Relaxed structures from a DFT study of these cases:
- the reaction Sn* + CH3COOH(g) → Sn(CH3COO)* + H* (on O) at a top Sn atom (originally bonded to 5 O) on bare rutile SnO2(110)
- a top Sn atom (originally bonded to 5 O) carrying 1 CH3COO (the surface has 1 H on its O atoms) on bare rutile SnO2(110)

They can include metastable forms and reference structures, such as a clean host or a free molecule. Learned potentials proposed many of the starting structures, and made any amorphous part.

A slab (C2H4O98Sn48), relaxed in r2SCAN+rVV10 with the first 72 atoms held:
152
Lattice="11.7086 0 0 4.0184 10.9974 0 0 0 32.5" pbc="T T F"
O 7.163 0.916 6
O 9.784 2.749 6
O 12.405 4.582 6
O 3.318 6.415 6
O 5.939 8.248 6
O 8.56 10.081 6
Sn 5.852 0 7.164
Sn 8.473 1.833 7.164
Sn 11.095 3.666 7.164
Sn 13.716 5.498 7.164
Sn 4.628 7.331 7.164
Sn 7.25 9.164 7.164
O 9.682 0.104 7.285
O 4.644 1.728 7.286
O 12.303 1.937 7.285
O 7.265 3.561 7.286
O 3.216 3.77 7.285
O 9.886 5.394 7.286
O 5.837 5.603 7.285
O 12.507 7.226 7.286
O 8.458 7.436 7.285
O 3.42 9.059 7.286
O 11.079 9.269 7.285
O 6.041 10.892 7.286
Sn 11.706 0 7.57
Sn 2.619 1.833 7.57
Sn 5.24 3.666 7.57
Sn 7.861 5.498 7.57
Sn 10.482 7.331 7.57
Sn 13.104 9.164 7.57
O 7.163 0.916 8.616
O 9.784 2.749 8.616
O 12.405 4.582 8.616
O 3.318 6.415 8.616
O 5.939 8.248 8.616
O 8.56 10.08 8.616
O 11.706 0 9.556
O 2.619 1.833 9.556
O 5.24 3.666 9.556
O 7.861 5.499 9.556
O 10.482 7.332 9.556
O 13.103 9.165 9.556
Sn 7.163 0.916 10.634
Sn 9.784 2.749 10.634
Sn 12.405 4.582 10.634
Sn 3.317 6.415 10.634
Sn 5.939 8.248 10.634
Sn 8.56 10.081 10.634
O 9.226 0.756 10.745
O 5.099 1.077 10.744
O 11.847 2.589 10.745
O 7.72 2.91 10.744
O 2.76 4.421 10.745
O 10.341 4.743 10.744
O 5.381 6.254 10.745
O 12.962 6.576 10.744
O 8.002 8.087 10.745
O 3.875 8.409 10.744
O 10.623 9.92 10.745
O 6.496 10.242 10.744
Sn 1.308 0.916 10.898
Sn 3.929 2.749 10.898
Sn 6.551 4.582 10.898
Sn 9.172 6.415 10.898
Sn 11.793 8.248 10.898
Sn 14.414 10.081 10.898
O 11.706 0 12.166
O 2.619 1.833 12.166
O 5.24 3.666 12.166
O 7.861 5.498 12.166
O 10.482 7.331 12.166
O 13.104 9.164 12.166
O 7.182 0.919 12.721
O 9.806 2.754 12.739
O 12.391 4.562 12.74
O 3.297 6.418 12.721
O 5.93 8.259 12.717
O 8.552 10.092 12.718
Sn 5.858 0.006 13.978
Sn 8.487 1.845 14.006
Sn 13.7 5.488 14.008
Sn 4.621 7.327 13.975
Sn 7.249 9.165 13.984
O 4.694 1.676 14.118
O 7.299 3.511 14.146
Sn 11.093 3.668 14.081
O 3.186 3.826 14.133
O 5.79 5.662 14.12
O 12.538 7.175 14.138
O 8.414 7.498 14.126
O 11.035 9.329 14.114
O 9.652 0.151 14.168
Sn 2.631 1.839 14.222
O 12.271 1.975 14.185
O 9.916 5.348 14.161
Sn 7.855 5.502 14.245
Sn 10.478 7.335 14.248
O 3.456 9.007 14.155
Sn 13.093 9.159 14.224
O 6.075 10.835 14.16
Sn 15.724 10.993 14.242
Sn 5.243 3.669 14.252
O 7.16 0.903 15.328
O 3.326 6.427 15.327
O 5.935 8.247 15.323
O 8.558 10.087 15.33
O 9.757 2.72 15.369
O 12.441 4.594 15.374
O 2.721 1.804 16.227
O 13.062 9.148 16.239
O 5.242 3.676 16.275
O 7.781 5.567 16.257
O 10.443 7.419 16.261
O 4.04 10.921 16.306
Sn 7.167 0.915 17.31
O 11.841 2.581 17.32
O 10.349 4.735 17.285
Sn 3.309 6.417 17.309
Sn 5.942 8.238 17.299
Sn 8.556 10.091 17.311
Sn 9.792 2.779 17.415
Sn 12.388 4.573 17.428
O 9.199 0.789 17.598
Sn 1.36 0.972 17.553
O 5.133 1.024 17.625
O 7.738 2.837 17.578
O 2.74 4.486 17.589
O 5.329 6.323 17.641
O 13.013 6.547 17.574
O 7.957 8.162 17.629
O 3.913 8.383 17.612
O 10.583 9.978 17.632
Sn 14.345 10.044 17.598
O 6.504 10.197 17.604
Sn 3.943 2.777 17.73
Sn 6.557 4.577 17.719
Sn 9.175 6.401 17.66
Sn 11.774 8.227 17.731
O 2.573 1.843 18.846
O 0.006 0.004 18.881
O 5.251 3.673 18.907
O 7.902 5.471 18.868
O 10.476 7.283 18.881
O 13.113 9.176 18.87
O 10.176 2.987 19.5
O 11.985 4.375 19.498
H 11.368 0.498 19.633
C 11.012 3.781 20.052
C 10.8 4.064 21.502
H 10.165 4.954 21.546
H 10.274 3.246 21.988
H 11.743 4.292 21.992

A slab (C2H4O98Sn48), relaxed in r2SCAN+rVV10 with the first 72 atoms held:
152
Lattice="11.7086 0 0 4.0184 10.9974 0 0 0 32.5" pbc="T T F"
O 7.163 0.916 6
O 9.784 2.749 6
O 12.405 4.582 6
O 3.318 6.415 6
O 5.939 8.248 6
O 8.56 10.081 6
Sn 5.852 0 7.164
Sn 8.473 1.833 7.164
Sn 11.095 3.666 7.164
Sn 13.716 5.498 7.164
Sn 4.628 7.331 7.164
Sn 7.25 9.164 7.164
O 9.682 0.104 7.285
O 4.644 1.728 7.286
O 12.303 1.937 7.285
O 7.265 3.561 7.286
O 3.216 3.77 7.285
O 9.886 5.394 7.286
O 5.837 5.603 7.285
O 12.507 7.226 7.286
O 8.458 7.436 7.285
O 3.42 9.059 7.286
O 11.079 9.269 7.285
O 6.041 10.892 7.286
Sn 11.706 0 7.57
Sn 2.619 1.833 7.57
Sn 5.24 3.666 7.57
Sn 7.861 5.498 7.57
Sn 10.482 7.331 7.57
Sn 13.104 9.164 7.57
O 7.163 0.916 8.616
O 9.784 2.749 8.616
O 12.405 4.582 8.616
O 3.318 6.415 8.616
O 5.939 8.248 8.616
O 8.56 10.08 8.616
O 11.706 0 9.556
O 2.619 1.833 9.556
O 5.24 3.666 9.556
O 7.861 5.499 9.556
O 10.482 7.332 9.556
O 13.103 9.165 9.556
Sn 7.163 0.916 10.634
Sn 9.784 2.749 10.634
Sn 12.405 4.582 10.634
Sn 3.317 6.415 10.634
Sn 5.939 8.248 10.634
Sn 8.56 10.081 10.634
O 9.226 0.756 10.745
O 5.099 1.077 10.744
O 11.847 2.589 10.745
O 7.72 2.91 10.744
O 2.76 4.421 10.745
O 10.341 4.743 10.744
O 5.381 6.254 10.745
O 12.962 6.576 10.744
O 8.002 8.087 10.745
O 3.875 8.409 10.744
O 10.623 9.92 10.745
O 6.496 10.242 10.744
Sn 1.308 0.916 10.898
Sn 3.929 2.749 10.898
Sn 6.551 4.582 10.898
Sn 9.172 6.415 10.898
Sn 11.793 8.248 10.898
Sn 14.414 10.081 10.898
O 11.706 0 12.166
O 2.619 1.833 12.166
O 5.24 3.666 12.166
O 7.861 5.498 12.166
O 10.482 7.331 12.166
O 13.104 9.164 12.166
O 7.182 0.919 12.721
O 9.806 2.754 12.739
O 12.391 4.562 12.74
O 3.298 6.417 12.721
O 5.93 8.258 12.717
O 8.552 10.091 12.718
Sn 5.858 0.005 13.978
Sn 8.487 1.845 14.006
Sn 13.7 5.489 14.008
Sn 4.621 7.327 13.975
Sn 7.249 9.165 13.984
O 4.694 1.676 14.117
O 7.299 3.511 14.145
Sn 11.094 3.668 14.08
O 3.186 3.826 14.134
O 5.79 5.662 14.12
O 12.539 7.175 14.137
O 8.414 7.498 14.126
O 11.035 9.329 14.114
O 9.652 0.151 14.168
Sn 2.632 1.839 14.222
O 12.271 1.975 14.185
O 9.916 5.348 14.161
Sn 7.855 5.502 14.246
Sn 10.478 7.335 14.248
O 3.457 9.006 14.155
Sn 13.094 9.159 14.224
O 6.075 10.835 14.159
Sn 15.724 10.993 14.242
Sn 5.243 3.669 14.252
O 7.16 0.903 15.328
O 3.326 6.428 15.327
O 5.935 8.247 15.323
O 8.557 10.087 15.33
O 9.756 2.722 15.368
O 12.439 4.596 15.373
O 2.723 1.801 16.228
O 13.064 9.146 16.239
O 5.242 3.675 16.275
O 7.783 5.566 16.258
O 10.444 7.416 16.261
O 4.041 10.919 16.305
Sn 7.167 0.914 17.31
O 11.842 2.58 17.311
O 10.349 4.732 17.295
Sn 3.309 6.417 17.309
Sn 5.943 8.237 17.299
Sn 8.556 10.091 17.312
Sn 9.793 2.777 17.414
Sn 12.389 4.571 17.427
O 9.199 0.788 17.595
Sn 1.359 0.97 17.553
O 5.133 1.024 17.628
O 7.739 2.837 17.582
O 2.741 4.485 17.583
O 5.329 6.322 17.639
O 13.013 6.545 17.576
O 7.957 8.162 17.63
O 3.914 8.383 17.614
O 10.583 9.978 17.63
Sn 14.346 10.044 17.598
O 6.503 10.197 17.606
Sn 3.942 2.776 17.73
Sn 6.557 4.576 17.72
Sn 9.175 6.401 17.663
Sn 11.774 8.227 17.73
O 2.57 1.846 18.846
O 11.711 0.009 18.884
O 5.25 3.673 18.907
O 7.9 5.472 18.869
O 10.476 7.284 18.882
O 13.112 9.177 18.869
O 10.196 2.96 19.501
O 11.998 4.358 19.497
H 11.345 0.53 19.609
C 11.04 3.745 20.056
C 10.869 3.985 21.52
H 10.36 4.949 21.613
H 10.252 3.217 21.976
H 11.838 4.073 22.005

A slab (C2H4O98Sn48), relaxed in r2SCAN+rVV10 with the first 72 atoms held:
152
Lattice="11.7086 0 0 4.0184 10.9974 0 0 0 32.5" pbc="T T F"
O 7.163 0.916 6
O 9.784 2.749 6
O 12.405 4.582 6
O 3.318 6.415 6
O 5.939 8.248 6
O 8.56 10.081 6
Sn 5.852 0 7.164
Sn 8.473 1.833 7.164
Sn 11.095 3.666 7.164
Sn 13.716 5.498 7.164
Sn 4.628 7.331 7.164
Sn 7.25 9.164 7.164
O 9.682 0.104 7.285
O 4.644 1.728 7.286
O 12.303 1.937 7.285
O 7.265 3.561 7.286
O 3.216 3.77 7.285
O 9.886 5.394 7.286
O 5.837 5.603 7.285
O 12.507 7.226 7.286
O 8.458 7.436 7.285
O 3.42 9.059 7.286
O 11.079 9.269 7.285
O 6.041 10.892 7.286
Sn 11.706 0 7.57
Sn 2.619 1.833 7.57
Sn 5.24 3.666 7.57
Sn 7.861 5.498 7.57
Sn 10.482 7.331 7.57
Sn 13.104 9.164 7.57
O 7.163 0.916 8.616
O 9.784 2.749 8.616
O 12.405 4.582 8.616
O 3.318 6.415 8.616
O 5.939 8.248 8.616
O 8.56 10.08 8.616
O 11.706 0 9.556
O 2.619 1.833 9.556
O 5.24 3.666 9.556
O 7.861 5.499 9.556
O 10.482 7.332 9.556
O 13.103 9.165 9.556
Sn 7.163 0.916 10.634
Sn 9.784 2.749 10.634
Sn 12.405 4.582 10.634
Sn 3.317 6.415 10.634
Sn 5.939 8.248 10.634
Sn 8.56 10.081 10.634
O 9.226 0.756 10.745
O 5.099 1.077 10.744
O 11.847 2.589 10.745
O 7.72 2.91 10.744
O 2.76 4.421 10.745
O 10.341 4.743 10.744
O 5.381 6.254 10.745
O 12.962 6.576 10.744
O 8.002 8.087 10.745
O 3.875 8.409 10.744
O 10.623 9.92 10.745
O 6.496 10.242 10.744
Sn 1.308 0.916 10.898
Sn 3.929 2.749 10.898
Sn 6.551 4.582 10.898
Sn 9.172 6.415 10.898
Sn 11.793 8.248 10.898
Sn 14.414 10.081 10.898
O 11.706 0 12.166
O 2.619 1.833 12.166
O 5.24 3.666 12.166
O 7.861 5.498 12.166
O 10.482 7.331 12.166
O 13.104 9.164 12.166
O 7.171 0.934 12.72
O 9.796 2.769 12.741
O 12.396 4.559 12.74
O 3.312 6.394 12.72
O 5.945 8.235 12.717
O 8.556 10.09 12.718
Sn 5.86 0.003 13.973
Sn 8.491 1.842 14.005
Sn 13.699 5.487 14.006
Sn 4.622 7.326 13.974
Sn 7.25 9.163 13.987
O 9.645 0.152 14.145
O 4.691 1.679 14.148
Sn 11.095 3.665 14.089
O 9.924 5.35 14.149
O 12.545 7.177 14.137
O 8.421 7.5 14.124
O 3.457 8.995 14.119
O 11.043 9.332 14.126
O 6.08 10.827 14.117
Sn 2.615 1.823 14.221
O 12.266 1.978 14.156
O 7.29 3.512 14.171
Sn 5.241 3.665 14.245
O 3.191 3.817 14.176
Sn 7.868 5.504 14.221
O 5.792 5.65 14.154
Sn 10.488 7.337 14.249
Sn 13.105 9.162 14.249
Sn 4.014 10.987 14.248
O 7.148 0.916 15.319
O 3.328 6.42 15.319
O 5.938 8.24 15.328
O 8.561 10.092 15.33
O 9.741 2.735 15.378
O 12.442 4.602 15.375
O 2.665 1.737 16.226
O 7.834 5.572 16.227
O 5.244 3.66 16.324
O 10.464 7.413 16.262
O 13.109 9.156 16.271
O 4.047 10.896 16.26
Sn 7.181 0.9 17.293
O 11.85 2.587 17.283
O 10.349 4.732 17.311
Sn 3.311 6.415 17.296
Sn 5.945 8.239 17.309
Sn 8.559 10.082 17.312
Sn 9.808 2.761 17.435
Sn 12.39 4.559 17.432
O 9.178 0.799 17.569
O 5.146 1.046 17.645
Sn 3.865 2.711 17.601
O 7.711 2.845 17.618
O 2.771 4.468 17.572
Sn 6.62 4.612 17.599
O 5.348 6.277 17.604
O 13.024 6.521 17.589
O 7.967 8.136 17.614
O 3.932 8.337 17.641
O 10.574 9.979 17.625
O 6.539 10.183 17.621
Sn 1.278 0.911 17.674
Sn 9.21 6.41 17.683
Sn 11.809 8.236 17.718
Sn 14.408 10.081 17.718
O 2.603 1.851 18.848
O 7.879 5.47 18.849
O 11.69 0.029 18.881
O 5.201 3.721 18.894
O 10.504 7.302 18.884
O 13.102 9.169 18.893
O 10.181 2.983 19.503
O 12.066 4.27 19.502
H 5.43 3.391 19.767
C 11.156 3.58 20.06
C 11.26 3.418 21.542
H 11.723 2.444 21.722
H 10.269 3.404 21.989
H 11.883 4.195 21.973
